Relaxed structures: Pnma GeSe(100) on P3221 SiO2(01-11)

4 cells of GeSe(100) on 2 of SiO2(01-11), with [010] along [1-213]; the film is strained by +1.2% and −4.8% in the plane and +0.8% along its normal. The learned potential PET-MAD placed the film on the substrate, for up to three pairs of terminations. DFT then relaxed up to 6 Å on each side of the interface, with the rest of the substrate held and the rest of the film rigid, and the same atoms of each slab alone.

The strained slab of Pnma GeSe(100) alone (40 Ge and 40 Se atoms), relaxed in r2SCAN+rVV10:
80
Lattice="-2.437 6.8404 0 -9.748 0 0 0 0 38.4" pbc="T T F"
Ge -2.472 0.987 6.786
Ge -7.955 2.697 6.787
Ge -3.69 4.407 6.787
Ge -9.173 6.117 6.786
Se -5.72 1.583 7
Se -1.455 3.292 7.001
Se -6.938 5.003 7
Se -2.674 6.713 7
Se -2.969 0.733 9.27
Se -8.452 2.443 9.271
Se -4.188 4.154 9.27
Se -9.671 5.863 9.27
Ge -9.471 0.132 9.501
Ge -5.206 1.843 9.501
Ge -10.689 3.552 9.501
Ge -6.425 5.262 9.501
Ge -1.33 1.468 12.314
Ge -6.814 3.178 12.314
Ge -2.549 4.888 12.314
Ge -8.032 6.598 12.314
Se -7.824 0.86 12.583
Se -3.559 2.57 12.583
Se -9.042 4.28 12.583
Se -4.777 5.99 12.583
Se -5.082 0 14.83
Se -0.818 1.71 14.83
Se -6.301 3.42 14.83
Se -2.036 5.13 14.83
Ge -8.338 0.608 15.099
Ge -4.073 2.318 15.099
Ge -9.557 4.028 15.099
Ge -5.292 5.738 15.099
Ge -2.487 1.012 17.807
Ge -7.971 2.722 17.807
Ge -3.706 4.432 17.807
Ge -9.189 6.142 17.807
Se -5.743 1.621 18.076
Se -1.478 3.331 18.076
Se -6.961 5.041 18.076
Se -2.696 6.751 18.076
Se -3.001 0.764 20.323
Se -8.484 2.475 20.323
Se -4.22 4.185 20.323
Se -9.703 5.895 20.323
Ge -9.494 0.155 20.592
Ge -5.229 1.866 20.592
Ge -10.712 3.576 20.592
Ge -6.448 5.286 20.592
Ge -1.33 1.468 23.303
Ge -6.814 3.178 23.303
Ge -2.549 4.888 23.303
Ge -8.032 6.598 23.303
Se -7.824 0.86 23.572
Se -3.559 2.57 23.572
Se -9.042 4.28 23.572
Se -4.777 5.99 23.572
Se -5.082 0 25.818
Se -0.818 1.71 25.818
Se -6.301 3.42 25.818
Se -2.036 5.13 25.818
Ge -8.338 0.608 26.088
Ge -4.073 2.318 26.088
Ge -9.557 4.028 26.088
Ge -5.292 5.738 26.088
Ge -2.466 0.99 28.928
Ge -7.949 2.7 28.928
Ge -3.684 4.411 28.928
Ge -9.167 6.121 28.928
Se -5.709 1.595 29.15
Se -1.444 3.305 29.15
Se -6.927 5.015 29.15
Se -2.662 6.725 29.15
Se -2.977 0.731 31.421
Se -8.461 2.441 31.421
Se -4.196 4.151 31.421
Se -9.679 5.861 31.421
Ge -9.483 0.133 31.641
Ge -5.218 1.843 31.641
Ge -10.702 3.553 31.641
Ge -6.437 5.263 31.641
